Relaxed structures from a DFT study of the aqueous equilibrium [Ta(OH)4(H2O)2]⁺ ⇌ [TaO(OH)3(H2O)2] + H⁺

They can include metastable forms and fragments. Learned potentials proposed many of the starting structures.

A dissolved species (8 H, 6 O and 1 Ta atoms, charge +1, singlet), relaxed in B3LYP-D4 in a continuum of water:
15
pbc="F F F"
Ta -0.658 0.185 0.012
O 1.363 1.062 0.555
O 0.572 -1.719 -0.106
O -1.437 1.921 0.211
O 0.074 0.391 -1.741
O -2.22 -0.82 -0.447
O -0.631 -0.267 1.87
H -2.541 -0.942 -1.354
H 0.942 0.242 -2.142
H 1.235 -1.821 -0.81
H 1.778 0.828 1.402
H 2.072 1.096 -0.108
H 0.958 -2.094 0.703
H 0.043 -0.617 2.471
H -1.55 2.556 -0.514

A dissolved species (8 H, 6 O and 1 Ta atoms, charge +1, singlet), relaxed in B3LYP-D4 in a continuum of water:
15
pbc="F F F"
Ta 0.089 0.348 -0.599
O 0.926 1.395 0.777
O 1.581 0.217 -1.792
O -0.823 1.731 -1.538
O 1.03 -1.324 0.594
O -0.958 -1.115 -1.277
O -1.497 0.242 0.986
H 0.888 1.359 1.743
H 2.344 -0.373 -1.69
H -0.719 2.684 -1.388
H 0.624 -2.206 0.614
H 1.396 -1.153 1.478
H -1.425 -1.838 -0.832
H -2.122 -0.502 1.028
H -1.335 0.536 1.897

A dissolved species (8 H, 6 O and 1 Ta atoms, charge +1, singlet), relaxed in B3LYP-D4 in a continuum of water:
15
pbc="F F F"
Ta 0.103 -0.323 0.612
O 1.838 -0.63 -0.158
O -1.72 0.276 0.597
O -0.145 -2.075 1.317
O 0.404 1.694 -0.366
O 0.653 0.5 2.252
O -0.499 -0.944 -1.456
H 2.187 -0.495 -1.051
H -2.293 0.638 -0.094
H -0.97 -2.421 1.694
H -0.356 2.196 -0.703
H 1.135 1.823 -0.993
H 0.834 1.444 2.382
H 0.153 -1.055 -2.168
H -1.323 -0.629 -1.865

A dissolved species with 12 outer waters (32 H, 18 O and 1 Ta atoms, charge +1, singlet), relaxed in B3LYP-D4 in a continuum of water:
51
pbc="F F F"
Ta -0.006 -0.093 -1.394
O 1.308 0.94 -0.33
O 1.244 -0.564 -2.73
O -0.838 1.409 -2.274
O 0.749 -1.741 -0.093
O -1.393 -1.323 -1.818
O -1.21 0.282 0.402
H 1.341 1.009 0.634
H 2.243 -0.645 -2.78
H -0.407 2.294 -2.44
H 0.083 -2.425 0.188
H 1.195 -1.462 0.751
H -2.11 -1.803 -1.322
H -2.204 0.231 0.425
H -0.86 0.59 1.281
O -3.861 0.155 0.215
H -4.403 0.654 0.844
H -3.893 0.655 -0.645
O -3.598 1.392 -2.175
H -2.613 1.457 -2.242
H -3.918 2.304 -2.243
O -0.204 -2.746 3.481
H 0.589 -2.235 3.187
H 0.123 -3.423 4.093
O -1.643 -0.597 4.458
H -2.572 -0.677 4.191
H -1.219 -1.442 4.173
O -1.03 -3.47 0.983
H -0.786 -3.318 1.931
H -0.888 -4.416 0.823
O 2.675 2.97 -1.467
H 2.989 3.564 -0.769
H 2.216 2.223 -0.997
O 3.865 -0.76 -2.882
H 4.221 0.167 -2.891
H 4.223 -1.162 -2.076
O -0.192 0.927 2.775
H -0.771 0.48 3.45
H -0.093 1.849 3.054
O 1.641 -1.05 2.363
H 1.146 -0.222 2.578
H 2.564 -0.895 2.613
O 4.663 1.833 -2.977
H 3.995 2.292 -2.409
H 5.519 2.012 -2.559
O -3.273 -2.521 -0.335
H -2.602 -2.857 0.3
H -3.6 -1.672 0.032
O 0.382 3.744 -2.767
H 1.243 3.595 -2.304
H -0.03 4.491 -2.307

A dissolved species with 12 outer waters (32 H, 18 O and 1 Ta atoms, charge +1, singlet), relaxed in B3LYP-D4 in a continuum of water:
51
pbc="F F F"
Ta 1.178 1.051 -0.922
O 1.895 2.189 0.527
O 2.694 0.839 -2.034
O 0.351 2.524 -1.771
O 1.97 -0.483 0.434
O 0.217 -0.447 -1.743
O -0.585 0.836 0.44
H 2.25 1.834 1.356
H 3.093 -0.051 -2.274
H -0.339 3.173 -1.465
H 2.012 -1.433 0.12
H 1.712 -0.473 1.396
H -0.368 -1.022 -1.21
H -0.941 -0.096 0.461
H -0.535 1.17 1.38
O 3.584 -1.606 -2.566
H 4.534 -1.73 -2.423
H 3.143 -2.152 -1.872
O 0.192 4.126 1.505
H 0.874 3.545 1.091
H -0.473 4.241 0.794
O -1.537 4.132 -0.754
H -1.909 4.874 -1.255
H -2.273 3.493 -0.614
O -3.117 1.917 -0.136
H -2.223 1.556 0.058
H -3.481 2.151 0.733
O 0.283 -2.352 -3.711
H 0.313 -1.552 -3.134
H -0.439 -2.186 -4.335
O -1.46 -1.683 0.16
H -1.28 -2.026 1.073
H -2.428 -1.507 0.072
O -0.436 1.882 2.883
H -0.281 2.798 2.526
H -1.271 1.913 3.375
O 1.166 -0.37 2.982
H 1.826 -0.404 3.691
H 0.679 0.478 3.097
O -0.718 -2.4 2.664
H -0.016 -1.731 2.842
H -0.269 -3.257 2.711
O -4.006 -0.805 -0.335
H -4.701 -0.956 0.323
H -3.821 0.159 -0.294
O 2.191 -2.927 -0.554
H 2.638 -3.595 -0.012
H 1.313 -3.319 -0.818
O -0.24 -3.783 -1.356
H -0.171 -3.389 -2.255
H -0.792 -3.147 -0.853

A dissolved species with 12 outer waters (32 H, 18 O and 1 Ta atoms, charge +1, singlet), relaxed in B3LYP-D4 in a continuum of water:
51
pbc="F F F"
Ta 0.126 1.021 -1.828
O 1.062 2.47 -0.876
O 1.558 0.368 -2.918
O -0.639 2.178 -3.086
O 0.944 -0.196 -0.157
O -1.002 -0.568 -2.091
O -1.421 1.478 -0.336
H 1.452 2.407 0.008
H 2.131 -0.391 -2.673
H -1.027 3.107 -3.131
H 0.361 -0.944 0.184
H 1.276 0.266 0.66
H -1.717 -0.862 -1.506
H -2.01 0.736 -0.027
H -1.144 1.967 0.489
O -1.546 4.626 -3.043
H -1.188 4.829 -2.14
H -2.511 4.67 -2.955
O -2.76 -0.611 0.639
H -2.065 -1.314 0.714
H -3.567 -1.038 0.316
O 0.198 -1.062 3.374
H 0.59 -1.463 4.163
H 0.828 -0.367 3.073
O -0.534 -2.083 0.932
H -0.25 -1.95 1.866
H -0.249 -2.987 0.648
O 2.676 -1.934 -1.671
H 1.877 -2.376 -2.062
H 2.291 -1.386 -0.958
O 1.544 1.027 2.139
H 2.378 1.465 2.363
H 0.834 1.714 2.192
O 3.068 -4.252 -0.157
H 3.482 -4.041 0.694
H 3.081 -3.407 -0.666
O -0.749 2.479 2.044
H -0.97 3.374 2.341
H -1.32 1.848 2.565
O 0.32 -3.007 -2.566
H 0.162 -3.557 -1.769
H -0.191 -2.18 -2.418
O 0.344 -4.419 -0.126
H 0.011 -5.3 0.103
H 1.332 -4.465 -0.055
O -2.141 0.481 3.187
H -1.377 -0.108 3.38
H -2.524 0.105 2.365
O -0.303 4.875 -0.638
H 0.182 4.017 -0.702
H -0.901 4.763 0.117

A dissolved species with 12 outer waters (32 H, 18 O and 1 Ta atoms, charge +1, singlet), relaxed in B3LYP-D4 in a continuum of water:
51
pbc="F F F"
Ta -0.315 0.94 -1.553
O 0.673 2.3 -0.523
O 0.933 0.603 -2.96
O -1.394 2.197 -2.442
O 0.961 -0.37 -0.25
O -1.347 -0.696 -1.879
O -1.594 0.948 0.224
H 1.171 2.091 0.29
H 1.81 0.176 -2.826
H -1.869 3.028 -2.134
H 0.782 -1.36 -0.158
H 1.177 -0.002 0.646
H -1.965 -1.087 -1.223
H -2.13 0.136 0.429
H -1.367 1.423 1.076
O 3.213 -0.603 -1.943
H 2.61 -0.539 -1.17
H 3.907 0.055 -1.781
O -2.722 2.404 4.471
H -3.559 1.961 4.258
H -2.399 1.944 5.262
O -1.522 -3.365 1.537
H -1.236 -3.152 2.439
H -0.706 -3.28 0.979
O -2.534 4.383 -1.508
H -3.426 4.215 -1.168
H -1.965 4.494 -0.706
O 2.979 -4.202 0.254
H 3.441 -3.882 1.044
H 3.501 -3.851 -0.512
O 4.206 -3.184 -1.96
H 5.173 -3.143 -1.927
H 3.907 -2.243 -1.98
O -0.067 -2.94 -2.772
H -0.572 -2.112 -2.576
H -0.727 -3.567 -3.105
O -0.94 2.308 2.395
H -0.914 3.197 1.979
H -1.584 2.349 3.144
O -2.869 -1.375 0.338
H -3.829 -1.484 0.411
H -2.449 -2.12 0.848
O 1.447 1.097 1.926
H 2.113 1.049 2.627
H 0.635 1.5 2.318
O -0.723 4.384 0.551
H -0.171 5.174 0.66
H -0.151 3.715 0.094
O 0.59 -2.961 -0.122
H 1.452 -3.424 0.046
H 0.368 -3.128 -1.072

A dissolved species with 12 outer waters (32 H, 18 O and 1 Ta atoms, charge +1, singlet), relaxed in B3LYP-D4 in a continuum of water:
51
pbc="F F F"
Ta 0.626 -0.249 -1.705
O 1.434 1.109 -0.574
O 2.205 -0.587 -2.686
O -0.286 0.908 -2.919
O 1.274 -1.675 -0.153
O -0.427 -1.814 -2.282
O -1.032 0.034 -0.222
H 1.114 1.762 0.091
H 3.147 -0.633 -2.344
H -1.064 1.455 -2.657
H 0.659 -2.442 0.002
H 1.573 -1.358 0.748
H -0.502 -2.637 -1.766
H -1.703 -0.699 -0.124
H -0.764 0.287 0.713
O 0.926 2.961 1.377
H 1.87 3.115 1.645
H 0.549 3.829 1.17
O -3.2 -1.848 -2.646
H -3.583 -0.964 -2.862
H -2.224 -1.734 -2.699
O -2.441 2.019 -1.643
H -2.077 1.451 -0.93
H -2.476 2.919 -1.286
O -0.275 0.693 2.233
H -0.976 0.732 2.927
H 0.063 1.609 2.101
O 4.647 -0.671 -1.637
H 4.929 -1.584 -1.472
H 4.469 -0.288 -0.743
O -4.283 0.654 -3.162
H -5.174 0.722 -2.786
H -3.718 1.22 -2.587
O -2.807 -1.965 0.005
H -3.585 -1.853 0.571
H -3.132 -1.97 -0.938
O 3.799 0.622 0.657
H 2.983 0.829 0.133
H 3.441 0.03 1.349
O 3.58 3.081 1.938
H 3.811 2.99 2.875
H 3.784 2.202 1.535
O -0.602 -3.566 -0.048
H -1.475 -3.153 0.148
H -0.609 -4.454 0.337
O -2.233 0.773 4.155
H -3.126 0.743 3.776
H -2.198 0.011 4.755
O 1.967 -0.821 2.266
H 1.968 -1.514 2.943
H 1.15 -0.279 2.421

A dissolved species with 12 outer waters (32 H, 18 O and 1 Ta atoms, charge +1, singlet), relaxed in B3LYP-D4 in a continuum of water:
51
pbc="F F F"
Ta 0.747 0.378 -1.068
O 1.68 0.839 0.607
O 2.101 -0.539 -1.986
O 0.995 2.097 -1.823
O 0.341 -1.421 0.139
O -0.729 -0.3 -2.178
O -1.034 1.138 0.051
H 1.402 0.564 1.492
H 2.455 -1.475 -2.098
H 0.807 2.996 -1.414
H -0.142 -2.205 -0.242
H 0.082 -1.312 1.092
H -1.606 -0.5 -1.793
H -1.837 0.546 -0.025
H -0.927 1.391 1.012
O -2.959 -0.599 -0.459
H -2.955 -1.233 0.307
H -3.87 -0.281 -0.549
O 0.362 4.414 -0.694
H 0.552 4.318 0.266
H -0.611 4.279 -0.768
O -0.427 -2.671 -3.494
H -0.502 -1.749 -3.142
H -1.157 -2.762 -4.126
O 0.982 3.929 2.011
H 1.048 4.677 2.624
H 1.914 3.642 1.825
O -2.7 -2.222 1.687
H -3.441 -2.191 2.311
H -1.952 -1.779 2.15
O 3.336 2.919 1.13
H 2.832 2.102 0.884
H 4.003 2.625 1.769
O 1.792 -4.67 -0.531
H 2.039 -4.463 0.383
H 0.853 -4.382 -0.612
O -0.706 -3.597 -0.977
H -0.718 -3.375 -1.946
H -1.595 -3.908 -0.749
O -0.661 1.833 2.591
H -1.445 2.192 3.034
H -0.036 2.598 2.483
O -2.242 3.51 -0.971
H -2.899 3.788 -0.315
H -1.896 2.656 -0.635
O -0.437 -0.94 2.67
H -0.464 0.037 2.786
H 0.075 -1.29 3.415
O 2.994 -2.973 -2.303
H 3.954 -3.036 -2.184
H 2.604 -3.595 -1.635
